Relaxed surfaces of SiZr3O8 (I-42m)

Miller indices refer to the conventional cell with roughly a = 4.9 Å, c = 10.4 Å. A slab's termination, or an adsorbate's site, needn't be the most stable one. Unless it was free, the lattice is the bulk crystal's, which may come from another functional.

A (001) slab (16 O, 2 Si and 6 Zr atoms), relaxed in r2SCAN with the first 8 atoms held:
24
Lattice="4.9664 0 0 0 4.9664 0 0 0 24.6458" pbc="T T F"
Zr 2.483 0 10.991
Zr 0 2.483 10.991
O 0.94 0.94 11.918
O 4.026 4.026 11.918
O 3.481 1.485 12.728
O 1.485 3.481 12.728
Zr 0 0 13.605
Si 2.483 2.483 13.605
O 3.888 1.079 7.577
O 1.079 3.888 7.577
Si 0 0 8.253
Zr 2.483 2.483 8.421
O 1.023 1.023 9.137
O 3.943 3.943 9.137
O 3.406 1.56 10.112
O 1.56 3.406 10.112
O 1.478 1.478 14.458
O 3.488 3.488 14.458
O 4.012 0.954 15.329
O 0.954 4.012 15.329
Zr 2.483 0 16.21
Zr 0 2.483 16.21
O 1.35 1.35 17.168
O 3.616 3.616 17.168

A (100) slab (40 O, 5 Si and 15 Zr atoms), relaxed in r2SCAN:
60
Lattice="4.9664 0 0 0 10.4554 0 0 0 26.929" pbc="T T F"
O 3.723 4.045 7.428
O 1.244 6.41 7.428
O 4.035 1.068 7.729
O 0.932 9.388 7.729
Zr 2.862 2.616 8.461
Zr 0 5.228 8.458
Zr 2.104 7.839 8.461
Si 0 0 8.558
O 0.996 3.478 9.134
O 3.97 6.977 9.134
O 1.06 0.845 9.538
O 3.906 9.61 9.538
O 3.53 4.347 10.006
O 1.436 6.109 10.006
O 3.464 1.787 10.165
O 1.503 8.668 10.165
Zr 0.117 2.677 10.939
Si 2.483 5.228 10.943
Zr 4.849 7.778 10.939
Zr 2.483 0 11.002
O 1.536 1.688 11.94
O 1.475 4.328 11.897
O 3.492 6.127 11.897
O 3.431 8.767 11.94
O 3.955 0.875 12.483
O 4.035 3.557 12.527
O 0.931 6.898 12.527
O 1.011 9.581 12.483
Si 0 0 13.464
Zr 2.483 2.596 13.464
Zr 0 5.228 13.464
Zr 2.483 7.859 13.464
O 1.011 0.875 14.446
O 0.931 3.557 14.402
O 4.035 6.898 14.402
O 3.955 9.581 14.446
O 3.431 1.688 14.989
O 3.492 4.328 15.032
O 1.475 6.127 15.032
O 1.536 8.767 14.989
Zr 2.483 0 15.927
Zr 4.849 2.677 15.99
Si 2.483 5.228 15.986
Zr 0.117 7.778 15.99
O 1.503 1.787 16.764
O 3.464 8.668 16.764
O 1.436 4.347 16.923
O 3.53 6.109 16.923
O 3.906 0.845 17.391
O 1.06 9.61 17.391
O 3.97 3.478 17.795
O 0.996 6.977 17.795
Si 0 0 18.371
Zr 2.104 2.616 18.468
Zr 0 5.228 18.471
Zr 2.862 7.839 18.468
O 0.932 1.068 19.2
O 4.035 9.388 19.2
O 1.244 4.045 19.501
O 3.723 6.41 19.501

A (103) slab (32 O, 4 Si and 12 Zr atoms), relaxed in r2SCAN with the first 18 atoms held:
48
Lattice="4.9664 0 0 -2.4832 9.1008 0 0 0 26.0614" pbc="T T F"
O 1.543 8.238 10.992
O 3.424 2.235 11.083
Zr 2.483 0.439 11.211
O 0.998 5.693 11.789
Zr 2.483 3.973 11.924
O 0.998 2.254 12.059
Zr 2.483 7.507 12.637
O -1.543 5.712 12.764
O -0.94 8.81 12.856
O 3.968 0.62 13.206
Si 0 1.941 13.35
O 3.968 3.261 13.495
O 1.543 4.172 13.844
O 0.94 7.27 13.936
Zr 0 5.475 14.063
O 0.998 1.627 14.641
Zr 0 9.009 14.777
O -1.485 7.289 14.912
O -1.395 8.842 7.523
O 1.611 2.442 7.921
O 3.111 6.272 7.938
O -0.857 3.426 8.118
Si 1.915 0.899 8.246
Zr 2.518 4.5 8.442
O 3.398 0.482 8.805
Zr 2.452 7.857 8.961
O 0.987 6.257 9.199
Zr -0.047 2.634 9.684
O 1.032 0.783 9.754
O 1.499 3.834 10.085
O -1.057 4.738 10.325
Si 0.012 6.025 10.479
O -1.015 7.344 10.565
Zr 2.448 3.36 15.475
O 3.462 1.571 15.7
O -0.926 4.654 15.663
O 1.538 5.541 16.011
Si 2.531 6.852 16.194
O 1.383 8.057 16.384
O 1.491 0.148 16.876
O 1.233 3.116 17.025
Zr -0.144 1.5 17.218
O -1.4 6.607 17.424
Zr 0.008 4.819 17.533
O 3.928 3.223 17.995
Zr 0.216 8.09 18.103
O 3.985 0.385 18.661
O 0.745 6.284 18.719

A (112) slab (32 O, 4 Si and 12 Zr atoms), relaxed in r2SCAN with the first 20 atoms held:
48
Lattice="6.2977 0 0 0 7.0235 0 0 0 25.9401" pbc="T T F"
O 1.515 0 10.987
O 5.57 1.412 11.18
O 5.57 5.612 11.18
Si 0 0 11.669
Zr 3.149 1.756 11.669
Zr 0 3.512 11.669
Zr 3.149 5.268 11.669
O 4.156 3.512 11.833
O 3.681 0 12.54
O 1.4 2.182 12.61
O 1.4 4.842 12.61
O 6.239 0 13.33
O 5.855 3.512 13.902
O 3.611 2.1 14.095
O 3.611 4.923 14.095
Zr 4.339 0 14.585
Zr 1.191 1.756 14.585
Si 4.339 3.512 14.585
Zr 1.191 5.268 14.585
O 2.198 0 14.748
O 3.708 0 7.622
O 3.577 3.512 8.124
O 1.234 2.094 8.268
O 1.234 4.93 8.268
Zr 2.042 0 8.711
O 6.104 0 8.69
Si 1.995 3.512 8.711
Zr 5.045 1.74 8.76
Zr 5.045 5.284 8.76
O 5.631 3.512 9.6
O 3.394 1.33 9.745
O 3.394 5.694 9.745
O 1.91 3.512 10.406
O 5.745 1.333 15.516
O 1.718 3.512 15.456
O 5.745 5.69 15.516
O 4.343 3.512 16.227
Si 2.313 0 16.726
O 3.9 0 16.664
O 1.628 1.412 16.888
O 1.628 5.611 16.888
Zr 2.527 3.512 17.543
Zr 5.463 1.757 17.571
Zr 5.463 5.267 17.571
O 0.303 3.512 18.029
O 5.953 0 18.343
O 3.728 2.166 18.393
O 3.728 4.857 18.393

A (110) slab (48 O, 6 Si and 18 Zr atoms), relaxed in r2SCAN:
72
Lattice="7.0235 0 0 0 10.4554 0 0 0 25.5353" pbc="T T F"
O 1.378 8.957 7.64
O 5.645 8.957 7.64
O 2.144 1.234 7.672
O 4.88 1.234 7.672
Zr 0 10.266 7.932
Si 3.512 0.694 8.38
O 3.512 7.074 8.64
O 0 4.142 8.691
O 0 1.632 9.033
Zr 1.631 2.877 9.011
Zr 5.392 2.877 9.011
O 3.512 9.726 9.161
O 3.512 4.148 9.309
O 0 6.83 9.318
Zr 1.829 7.874 9.256
Zr 5.195 7.874 9.256
O 3.512 1.661 9.745
O 0 9.521 9.874
Si 3.512 5.092 10.7
Zr 0 5.243 10.745
O 2.093 5.945 10.678
O 4.931 5.945 10.678
O 1.32 3.432 10.851
O 5.703 3.432 10.851
O 2.196 8.67 11.137
O 4.827 8.67 11.137
Si 0 10.358 11.304
Zr 3.512 10.358 11.298
O 1.413 0.744 11.361
O 5.61 0.744 11.361
O 0 6.892 12.107
O 3.512 4.272 12.175
O 3.512 1.619 12.512
Zr 1.708 2.546 12.651
Zr 5.315 2.546 12.651
O 0 9.442 12.672
O 0 4.214 12.864
Zr 1.708 7.774 12.884
Zr 5.315 7.774 12.884
O 3.512 6.847 13.023
O 0 1.664 13.428
O 3.512 9.5 13.361
Si 0 5.13 14.231
Zr 3.512 5.13 14.237
O 1.413 5.972 14.174
O 5.61 5.972 14.174
O 2.196 3.442 14.398
O 4.827 3.442 14.398
O 1.32 8.66 14.684
O 5.703 8.66 14.684
Zr 0 0.016 14.79
Si 3.512 10.319 14.835
O 2.093 0.717 14.857
O 4.931 0.717 14.857
O 0 4.293 15.661
O 3.512 6.889 15.79
O 0 1.602 16.217
O 3.512 9.375 16.227
Zr 1.829 2.647 16.279
Zr 5.195 2.647 16.279
O 3.512 4.498 16.374
O 0 6.86 16.502
Zr 1.631 8.105 16.525
Zr 5.392 8.105 16.525
O 0 9.37 16.844
O 3.512 1.846 16.895
Si 3.512 5.921 17.156
Zr 0 5.039 17.603
O 1.378 3.729 17.895
O 5.645 3.729 17.895
O 2.144 6.462 17.863
O 4.88 6.462 17.863
